Relaxed surfaces of KSrPO4 (Pnma)

Miller indices refer to the conventional cell with roughly a = 7.3 Å, b = 5.6 Å, c = 9.6 Å. A slab's termination, or an adsorbate's site, needn't be the most stable one. Unless it was free, the lattice is the bulk crystal's, which may come from another functional.

A (210) slab (16 K, 64 O, 16 P and 16 Sr atoms), relaxed in r2SCAN:
112
Lattice="9.6337 0 0 0 13.3082 0 0 0 28.2054" pbc="T T F"
O 7.744 5.552 7.93
O 6.706 12.206 7.93
O 4.417 0.027 8.443
O 0.4 6.681 8.443
Sr 7.936 3.346 8.93
P 8.592 6.423 8.872
Sr 6.515 10 8.93
P 5.858 13.077 8.872
O 0.823 3.182 9.039
O 3.994 9.836 9.039
O 6.604 1.115 9.145
O 7.846 7.769 9.145
K 5.464 6.247 9.25
K 8.986 12.901 9.25
K 3.929 2.374 9.544
K 0.888 9.028 9.544
O 1.586 0.916 9.984
O 3.231 7.57 9.984
O 8.672 5.64 10.242
O 5.778 12.294 10.242
P 0.873 2.247 10.265
Sr 1.636 5.571 10.331
P 3.944 8.902 10.265
Sr 3.18 12.225 10.331
O 9.035 1.94 10.692
O 6.297 3.606 10.74
O 5.416 8.595 10.692
O 8.153 10.26 10.74
O 4.115 4.692 11.348
O 0.702 11.346 11.348
O 1.563 3.028 11.4
O 3.253 9.683 11.4
Sr 6.751 1.124 11.737
Sr 7.7 7.778 11.737
P 5.553 4.392 11.847
P 8.898 11.046 11.847
O 4.123 1.017 11.859
O 0.694 7.671 11.859
O 6.277 5.713 12.18
O 8.174 12.367 12.18
K 8.768 4.091 12.441
K 5.682 10.745 12.441
K 0.864 0.486 12.811
K 3.953 7.14 12.811
O 1.501 5.561 12.936
O 3.316 12.215 12.936
O 5.513 3.534 13.129
O 8.937 10.188 13.129
P 4.065 0.239 13.187
P 0.752 6.893 13.187
Sr 2.938 3.481 13.381
Sr 1.879 10.135 13.381
O 8.944 6.582 13.661
O 5.506 13.236 13.661
O 8.141 1.535 13.943
O 6.309 8.189 13.943
O 3.325 1.062 14.262
O 1.492 7.716 14.262
O 0.69 2.67 14.544
O 4.127 9.324 14.544
Sr 6.696 5.771 14.824
Sr 7.755 12.425 14.824
P 8.882 2.358 15.019
P 5.569 9.013 15.019
O 4.12 5.718 15.076
O 0.696 12.372 15.076
O 8.133 3.69 15.269
O 6.318 10.344 15.269
K 5.68 2.111 15.394
K 8.77 8.765 15.394
K 0.865 5.16 15.764
K 3.952 11.814 15.764
O 3.357 3.539 16.025
O 1.46 10.193 16.025
O 8.94 1.58 16.347
O 5.511 8.234 16.347
P 4.081 4.86 16.359
P 0.736 11.514 16.359
Sr 1.934 1.473 16.469
Sr 2.883 8.128 16.469
O 8.07 6.223 16.805
O 6.38 12.877 16.805
O 5.519 4.56 16.858
O 8.932 11.214 16.858
O 4.218 0.657 17.513
O 3.336 5.645 17.466
O 0.599 7.311 17.513
O 1.481 12.3 17.466
P 5.69 0.35 17.94
Sr 7.997 3.68 17.874
P 8.761 7.004 17.94
Sr 6.453 10.334 17.874
O 0.961 3.612 17.964
O 3.855 10.266 17.964
O 6.403 1.682 18.222
O 8.047 8.336 18.222
K 8.746 0.224 18.662
K 5.705 6.878 18.662
K 4.17 3.005 18.955
K 0.647 9.659 18.955
O 1.787 1.482 19.06
O 3.029 8.136 19.06
O 8.811 6.069 19.166
O 5.64 12.723 19.166
P 1.041 2.828 19.333
Sr 1.698 5.906 19.275
P 3.776 9.483 19.333
Sr 3.119 12.56 19.275
O 9.234 2.57 19.762
O 5.216 9.224 19.762
O 1.889 3.699 20.275
O 2.928 10.353 20.275

A (001) slab (8 K, 32 O, 8 P and 8 Sr atoms), relaxed in r2SCAN:
56
Lattice="5.548 0 0 0 7.3477 0 0 0 33.7946" pbc="T T F"
Sr 1.387 3.442 8.077
O 2.892 1.585 8.151
O 5.43 1.585 8.151
P 4.161 2.081 8.849
K 4.161 6.37 8.79
O 4.161 3.644 8.872
O 1.387 5.729 8.99
O 4.161 1.55 10.318
K 1.387 1.054 10.457
P 1.387 5.314 10.476
O 1.387 3.765 10.553
O 0.12 5.85 11.179
O 2.654 5.85 11.179
Sr 4.161 3.722 11.586
Sr 4.161 0.044 12.598
O 0.116 2.144 12.97
O 2.658 2.144 12.97
P 1.387 1.663 13.703
K 1.387 4.814 13.667
O 1.387 0.123 13.754
O 4.161 5.109 13.829
O 1.387 2.226 15.15
O 4.161 7.206 15.23
K 4.161 2.511 15.319
P 4.161 5.667 15.278
O 2.893 5.181 16.015
O 5.429 5.181 16.015
Sr 1.387 7.306 16.384
Sr 1.387 3.632 17.411
O 2.893 1.507 17.78
O 5.429 1.507 17.78
P 4.161 1.993 18.517
K 4.161 6.185 18.476
O 4.161 3.532 18.564
O 1.387 5.9 18.644
O 4.161 1.435 19.966
O 1.387 3.797 20.041
K 1.387 1.14 20.127
P 1.387 5.337 20.092
O 0.116 5.818 20.825
O 2.658 5.818 20.825
Sr 4.161 3.718 21.197
Sr 4.161 0.048 22.208
O 0.12 2.176 22.616
O 2.654 2.176 22.616
O 1.387 0.091 23.241
P 1.387 1.641 23.319
K 1.387 4.728 23.338
O 4.161 5.223 23.477
O 1.387 2.055 24.805
P 4.161 5.755 24.945
O 4.161 7.318 24.922
K 4.161 2.696 25.005
O 2.892 5.259 25.643
O 5.43 5.259 25.643
Sr 1.387 7.116 25.718

A (111) slab (12 K, 48 O, 12 P and 12 Sr atoms), relaxed in r2SCAN:
84
Lattice="9.207 0 0 3.3431 10.6024 0 0 0 27.6941" pbc="T T F"
K 10.37 5.638 7.839
O 9.591 2.759 7.979
O 11.464 7.964 8.327
K 3.705 10.062 8.425
Sr 2.725 2.392 8.467
O 9.081 8.758 8.788
O 3.186 4.672 9.095
O 3.258 0.279 9.344
P 9.095 2.895 9.439
P 10.421 8.296 9.385
O 5.8 8.491 9.431
Sr 5.775 0.495 9.846
O 7.993 1.869 9.772
O 8.689 4.353 9.754
O 4.724 2.866 9.852
O 5.56 5.28 9.857
P 4.36 4.378 10.065
Sr 7.484 6.814 10.136
O 1.128 2.563 10.35
O 10.13 7.039 10.266
O 10.972 9.443 10.307
P 6.221 9.689 10.274
K 3.846 7.394 10.91
O 7.434 9.371 11.172
O 5.051 10.116 11.19
O 3.818 4.534 11.516
Sr 10.44 4.91 11.621
K 6.82 3.653 11.75
Sr 8.825 0.566 11.949
K 3.265 1.849 11.973
O 6.272 0.914 12.203
O 8.321 6.085 12.48
O 5.959 6.918 12.614
K 9.561 8.602 12.573
O 8.933 2.92 13.07
O 2.392 6.67 13.333
O 3.242 9.055 13.381
P 7.173 6.465 13.45
Sr 5.823 9.324 13.643
P 5.803 1.087 13.666
O 2.051 3.577 13.731
O 1.356 1.15 13.816
O 5.33 2.548 13.878
O 4.635 0.121 13.963
P 0.884 2.611 14.028
Sr 4.207 4.976 14.051
P 2.857 7.836 14.244
O 6.787 5.246 14.313
O 7.637 7.63 14.362
O 6.961 0.778 14.624
K 9.675 5.698 15.121
O 4.071 7.382 15.08
O 10.915 8.216 15.214
O 9.621 2.784 15.491
K 3.421 1.849 15.721
Sr 7.069 3.132 15.745
K 9.074 0.045 15.944
Sr 8.796 9.39 16.073
O 6.212 9.767 16.178
O 4.979 4.185 16.504
O 2.595 4.929 16.523
K 6.183 6.906 16.784
O 5.558 1.135 17.344
P 3.809 4.611 17.42
O 8.265 4.857 17.387
O 9.106 7.262 17.428
Sr 2.545 7.486 17.558
P 5.67 9.923 17.629
O 1.962 0.832 17.842
Sr 10.118 3.203 17.848
O 4.47 9.021 17.837
O 7.901 1.829 17.922
O 10.547 9.948 17.94
P 6.798 0.803 18.255
O 4.229 5.81 18.264
P 8.815 6.005 18.309
O 3.429 3.419 18.35
O 6.843 9.628 18.6
O 10.155 5.543 18.906
Sr 3.961 1.305 19.227
K 6.324 4.238 19.269
O 7.773 6.337 19.367
O 6.302 0.939 19.715
K 8.867 8.662 19.855

A (101) slab (8 K, 32 O, 8 P and 8 Sr atoms), relaxed in r2SCAN with the first 24 atoms held:
56
Lattice="5.548 0 0 0 12.1159 0 0 0 26.6913" pbc="T T F"
O 0.119 6.359 11.201
O 2.655 6.359 11.201
P 1.387 5.479 11.272
Sr 1.387 2.311 11.552
Sr 4.161 8.398 11.592
O 1.387 11.764 11.821
K 4.161 12.067 11.932
P 1.387 10.269 12.239
O 1.387 4.681 12.603
K 4.161 4.708 12.925
O 0.119 9.968 13.069
O 2.655 9.968 13.069
O 2.893 2.148 13.622
O 5.429 2.148 13.622
K 1.387 7.408 13.767
O 4.161 7.435 14.089
P 4.161 1.847 14.452
K 1.387 0.049 14.759
O 4.161 0.352 14.87
Sr 1.387 3.717 15.1
Sr 4.161 9.805 15.139
P 4.161 6.637 15.419
O 2.893 5.757 15.49
O 5.429 5.757 15.49
K 1.387 2.814 7.86
O 2.875 9.838 7.914
O 5.447 9.838 7.914
O 4.161 3.205 8.294
K 1.387 7.877 8.735
P 4.161 9.506 8.659
O 4.161 7.949 9.027
Sr 1.387 11.281 9.253
P 4.161 2.264 9.536
Sr 4.161 5.395 9.501
O 2.879 1.404 9.57
O 5.443 1.404 9.57
O 1.387 4.553 10.024
O 4.161 10.284 10.015
O 4.161 3.182 10.796
O 1.387 9.361 10.997
O 4.161 2.755 15.694
O 1.387 8.934 15.895
O 1.387 1.832 16.677
O 4.161 7.563 16.667
O 0.105 10.712 17.122
O 2.669 10.712 17.122
Sr 1.387 6.721 17.19
P 1.387 9.852 17.156
Sr 4.161 0.835 17.439
O 1.387 4.167 17.664
P 1.387 2.61 18.033
K 4.161 4.239 17.956
O 1.387 8.911 18.397
O 0.101 2.278 18.777
O 2.673 2.278 18.777
K 4.161 9.302 18.831
